Relaxed structures: Fm-3m Li2S(111) on P-3m1 HfS2(0001)

7 cells of Li2S(111) on 9 of HfS2(0001), with [3-1-2] along [11-20]; the film is strained by +2.8% and +2.8% in the plane and −0.9% along its normal. The learned potential PET-MAD placed the film on the substrate, for up to three pairs of terminations. DFT then relaxed up to 6 Å on each side of the interface, with the rest of the substrate held and the rest of the film rigid, and the same atoms of each slab alone.

The interface (36 Hf, 84 Li and 114 S atoms), relaxed in r2SCAN+rVV10:
234
Lattice="10.8895 0 0 -5.4447 9.4306 0 0 0 53.76" pbc="T T F"
S 1.813 1.04 6.607
S 5.443 1.04 6.607
S 9.073 1.04 6.607
S -0.002 4.183 6.607
S 3.628 4.183 6.607
S 7.258 4.183 6.607
S -1.817 7.327 6.607
S 1.813 7.327 6.607
S 5.443 7.327 6.607
Hf 1.81 3.13 8.043
Hf 5.439 3.13 8.043
Hf 9.069 3.13 8.043
Hf -0.005 6.273 8.043
Hf 3.624 6.273 8.043
Hf 7.254 6.273 8.043
Hf -1.82 9.417 8.043
Hf 1.81 9.417 8.043
Hf 5.439 9.417 8.043
S -0.003 2.088 9.477
S 3.626 2.088 9.477
S 7.256 2.088 9.477
S -1.818 5.232 9.477
S 1.811 5.232 9.477
S 5.441 5.232 9.477
S -3.633 8.375 9.477
S -0.003 8.375 9.477
S 3.626 8.375 9.477
S 1.815 1.048 12.488
S 5.445 1.048 12.488
S 9.075 1.048 12.488
S 0 4.191 12.488
S 3.63 4.191 12.488
S 7.26 4.191 12.488
S -1.815 7.335 12.488
S 1.815 7.335 12.488
S 5.445 7.335 12.488
Hf 0 0 13.924
Hf 3.63 0 13.924
Hf 7.26 0 13.924
Hf -1.815 3.144 13.924
Hf 1.815 3.144 13.924
Hf 5.445 3.144 13.924
Hf -3.63 6.287 13.924
Hf 0 6.287 13.924
Hf 3.63 6.287 13.924
S 0 2.096 15.36
S 3.63 2.096 15.36
S 7.26 2.096 15.36
S -1.815 5.239 15.36
S 1.815 5.239 15.36
S 5.445 5.239 15.36
S -3.63 8.383 15.36
S 0 8.383 15.36
S 3.63 8.383 15.36
S 1.815 1.048 18.373
S 5.445 1.048 18.373
S 9.075 1.048 18.373
S 0 4.191 18.373
S 3.63 4.191 18.373
S 7.26 4.191 18.373
S -1.815 7.335 18.373
S 1.815 7.335 18.373
S 5.445 7.335 18.373
Hf 0 0 19.809
Hf 3.63 0 19.809
Hf 7.26 0 19.809
Hf -1.815 3.144 19.809
Hf 1.815 3.144 19.809
Hf 5.445 3.144 19.809
Hf -3.63 6.287 19.809
Hf 0 6.287 19.809
Hf 3.63 6.287 19.809
S 0 2.096 21.245
S 3.63 2.096 21.245
S 7.26 2.096 21.245
S -1.815 5.239 21.245
S 1.815 5.239 21.245
S 5.445 5.239 21.245
S -3.63 8.383 21.245
S 0 8.383 21.245
S 3.63 8.383 21.245
S 1.819 1.071 24.203
S 5.454 1.063 24.203
S 9.073 1.058 24.198
S 0.005 4.191 24.209
S 3.63 4.203 24.226
S 7.249 4.195 24.204
S -1.814 7.339 24.192
S 1.821 7.334 24.209
S 5.431 7.346 24.205
Hf 0.004 0.014 25.632
Hf 3.634 0.002 25.63
Hf 7.259 0.007 25.636
Hf 5.45 3.148 25.648
Hf -1.821 3.152 25.635
Hf -3.629 6.303 25.631
Hf -0.012 6.295 25.635
Hf 3.63 6.303 25.65
Hf 1.812 3.148 25.65
S -0.006 2.102 27.093
S 3.635 2.094 27.089
S 7.265 2.1 27.096
S -1.825 5.247 27.072
S 1.806 5.251 27.092
S 5.45 5.256 27.09
S -3.628 8.397 27.06
S -0.002 8.387 27.07
S 3.63 8.403 27.093
Li 0.693 0.758 29.713
Li 4.581 2.091 29.705
Li 8.478 3.425 29.71
Li 1.494 4.788 29.714
Li 5.368 6.107 29.711
Li 2.286 8.819 29.704
Li -1.618 7.476 29.756
S 9.26 1.188 30.402
S 2.251 2.536 30.412
S 6.155 3.873 30.407
S -0.84 5.233 30.414
S 3.046 6.579 30.411
S -3.963 7.916 30.413
S -0.071 9.283 30.41
Li 3.031 0.301 31.227
Li 6.93 1.637 31.221
Li -0.074 2.987 31.225
Li 3.816 4.329 31.225
Li -3.184 5.666 31.226
Li 0.724 7.03 31.226
Li 4.594 8.37 31.224
Li 9.261 1.187 32.854
Li 2.259 2.537 32.859
Li 6.15 3.878 32.857
Li -0.847 5.231 32.863
Li 3.044 6.576 32.857
Li -3.961 7.921 32.866
Li -0.072 9.273 32.863
S 3.039 0.288 33.663
S 6.929 1.635 33.663
S -0.073 2.984 33.664
S 3.818 4.33 33.664
S -3.182 5.677 33.663
S 0.707 7.027 33.663
S 4.597 8.373 33.663
Li 0.706 0.738 34.46
Li 4.595 2.085 34.46
Li 8.484 3.433 34.46
Li 1.484 4.78 34.46
Li 5.373 6.127 34.46
Li -1.627 7.474 34.46
Li 2.262 8.821 34.46
Li 3.041 0.289 36.103
Li 6.93 1.636 36.103
Li -0.07 2.984 36.103
Li 3.819 4.331 36.103
Li -3.181 5.678 36.103
Li 0.708 7.025 36.103
Li 4.597 8.373 36.103
S 0.708 0.739 36.9
S 4.597 2.086 36.9
S 8.486 3.433 36.9
S 1.486 4.78 36.9
S 5.375 6.128 36.9
S -1.625 7.475 36.9
S 2.264 8.822 36.9
Li 9.262 1.187 37.697
Li 2.262 2.534 37.697
Li 6.151 3.882 37.697
Li -0.849 5.229 37.697
Li 3.04 6.576 37.697
Li -3.961 7.923 37.697
Li -0.072 9.271 37.697
Li 0.708 0.738 39.34
Li 4.597 2.086 39.34
Li 8.486 3.433 39.34
Li 1.485 4.78 39.34
Li 5.375 6.127 39.34
Li -1.626 7.474 39.34
Li 2.263 8.822 39.34
S 9.264 1.188 40.137
S 2.264 2.535 40.137
S 6.153 3.882 40.137
S -0.848 5.229 40.137
S 3.041 6.577 40.137
S -3.959 7.924 40.137
S -0.07 9.271 40.137
Li 3.04 0.289 40.934
Li 6.929 1.636 40.934
Li -0.072 2.983 40.934
Li 3.817 4.331 40.934
Li -3.183 5.678 40.934
Li 0.706 7.025 40.934
Li 4.595 8.372 40.934
Li 9.264 1.187 42.577
Li 2.263 2.535 42.577
Li 6.152 3.882 42.577
Li -0.848 5.229 42.577
Li 3.041 6.576 42.577
Li -3.959 7.924 42.577
Li -0.07 9.271 42.577
S 3.041 0.29 43.356
S 6.93 1.637 43.356
S -0.07 2.984 43.356
S 3.819 4.331 43.356
S -3.182 5.679 43.356
S 0.707 7.026 43.356
S 4.596 8.373 43.356
Li 0.706 0.737 44.166
Li 4.595 2.085 44.166
Li 8.484 3.432 44.166
Li 1.484 4.779 44.166
Li 5.373 6.126 44.166
Li -1.628 7.474 44.166
Li 2.261 8.821 44.166
Li 3.038 0.292 45.784
Li 6.927 1.639 45.784
Li -0.073 2.986 45.784
Li 3.816 4.334 45.784
Li -3.185 5.681 45.784
Li 0.704 7.028 45.784
Li 4.593 8.375 45.784
S 0.705 0.74 46.607
S 4.594 2.087 46.607
S 8.483 3.434 46.607
S 1.483 4.781 46.607
S 5.372 6.129 46.607
S -1.629 7.476 46.607
S 2.26 8.823 46.607
Li 9.259 1.189 47.217
Li 2.259 2.536 47.217
Li 6.148 3.883 47.217
Li -0.852 5.231 47.217
Li 3.037 6.578 47.217
Li -3.964 7.925 47.217
Li -0.075 9.272 47.217

The strained slab of Fm-3m Li2S(111) alone (84 Li and 42 S atoms), relaxed in r2SCAN+rVV10:
126
Lattice="10.8895 0 0 -5.4447 9.4306 0 0 0 30.72" pbc="T T F"
Li 0.709 0.74 6.661
Li 4.598 2.087 6.661
Li 8.487 3.435 6.661
Li 1.487 4.782 6.661
Li 5.376 6.129 6.661
Li -1.624 7.476 6.661
Li 2.265 8.824 6.661
S 9.266 1.188 7.271
S 2.265 2.535 7.271
S 6.155 3.882 7.271
S -0.846 5.229 7.271
S 3.043 6.577 7.271
S -3.957 7.924 7.271
S -0.068 9.271 7.271
Li 3.042 0.289 8.094
Li 6.931 1.637 8.094
Li -0.069 2.984 8.094
Li 3.82 4.331 8.094
Li -3.18 5.678 8.094
Li 0.709 7.025 8.094
Li 4.598 8.373 8.094
Li 9.264 1.187 9.712
Li 2.264 2.534 9.712
Li 6.153 3.881 9.712
Li -0.847 5.228 9.712
Li 3.042 6.575 9.712
Li -3.959 7.923 9.712
Li -0.07 9.27 9.712
S 3.042 0.287 10.522
S 6.932 1.634 10.522
S -0.069 2.981 10.522
S 3.82 4.328 10.522
S -3.18 5.676 10.522
S 0.709 7.023 10.522
S 4.598 8.37 10.522
Li 0.707 0.735 11.302
Li 4.596 2.082 11.302
Li 8.486 3.43 11.302
Li 1.485 4.777 11.302
Li 5.374 6.124 11.302
Li -1.626 7.471 11.302
Li 2.263 8.819 11.302
Li 3.042 0.286 12.944
Li 6.931 1.633 12.944
Li -0.069 2.981 12.944
Li 3.82 4.328 12.944
Li -3.18 5.675 12.944
Li 0.709 7.022 12.944
Li 4.598 8.37 12.944
S 0.709 0.736 13.742
S 4.598 2.083 13.742
S 8.487 3.43 13.742
S 1.487 4.777 13.742
S 5.376 6.125 13.742
S -1.624 7.472 13.742
S 2.265 8.819 13.742
Li 9.263 1.184 14.539
Li 2.263 2.531 14.539
Li 6.152 3.879 14.539
Li -0.848 5.226 14.539
Li 3.041 6.573 14.539
Li -3.959 7.92 14.539
Li -0.07 9.268 14.539
Li 0.709 0.735 16.182
Li 4.598 2.083 16.182
Li 8.487 3.43 16.182
Li 1.487 4.777 16.182
Li 5.376 6.124 16.182
Li -1.625 7.471 16.182
Li 2.264 8.819 16.182
S 9.265 1.185 16.979
S 2.265 2.532 16.979
S 6.154 3.879 16.979
S -0.846 5.226 16.979
S 3.043 6.574 16.979
S -3.958 7.921 16.979
S -0.069 9.268 16.979
Li 3.041 0.286 17.776
Li 6.93 1.633 17.776
Li -0.07 2.981 17.776
Li 3.819 4.328 17.776
Li -3.182 5.675 17.776
Li 0.707 7.022 17.776
Li 4.597 8.37 17.776
Li 9.265 1.185 19.419
Li 2.264 2.532 19.419
Li 6.154 3.879 19.419
Li -0.847 5.226 19.419
Li 3.042 6.573 19.419
Li -3.958 7.921 19.419
Li -0.069 9.268 19.419
S 3.042 0.287 20.198
S 6.931 1.634 20.198
S -0.069 2.981 20.198
S 3.82 4.328 20.198
S -3.18 5.676 20.198
S 0.709 7.023 20.198
S 4.598 8.37 20.198
Li 0.707 0.735 21.008
Li 4.596 2.082 21.008
Li 8.485 3.429 21.008
Li 1.485 4.776 21.008
Li 5.374 6.123 21.008
Li -1.626 7.471 21.008
Li 2.263 8.818 21.008
Li 3.039 0.289 22.626
Li 6.928 1.636 22.626
Li -0.072 2.983 22.626
Li 3.817 4.331 22.626
Li -3.183 5.678 22.626
Li 0.706 7.025 22.626
Li 4.595 8.372 22.626
S 0.706 0.737 23.449
S 4.595 2.084 23.449
S 8.484 3.431 23.449
S 1.484 4.779 23.449
S 5.373 6.126 23.449
S -1.627 7.473 23.449
S 2.262 8.82 23.449
Li 9.261 1.186 24.059
Li 2.26 2.533 24.059
Li 6.149 3.881 24.059
Li -0.851 5.228 24.059
Li 3.038 6.575 24.059
Li -3.962 7.922 24.059
Li -0.073 9.269 24.059
